Relaxed crystal structures

LuCrF6 (Imma), relaxed in r2SCAN+U:
{"group": "Imma", "cell": {"a": 8.011, "b": 7.351, "c": 10.876}, "sites": [["Cr", "4a", 0, 0, 0], ["Lu", "4c", 0.25, 0.25, 0.25], ["F", "4e", 0, 0.25, -0.051], ["F", "4e", 0, 0.25, 0.3174], ["F", "16j", 0.1679, 0.0524, 0.1195]]}

Be2CrF7 (Imma), relaxed in r2SCAN+U:
{"group": "Imma", "cell": {"a": 10.206, "b": 7.122, "c": 12.468}, "sites": [["Cr", "4a", 0, 0, 0], ["Be", "8i", 0.1321, 0.25, 0.175], ["F", "4e", 0, 0.25, -0.057], ["F", "4e", 0, 0.25, 0.2373], ["F", "16j", 0.1318, 0.0734, 0.101], ["F", "4c", 0.25, 0.25, 0.25]]}
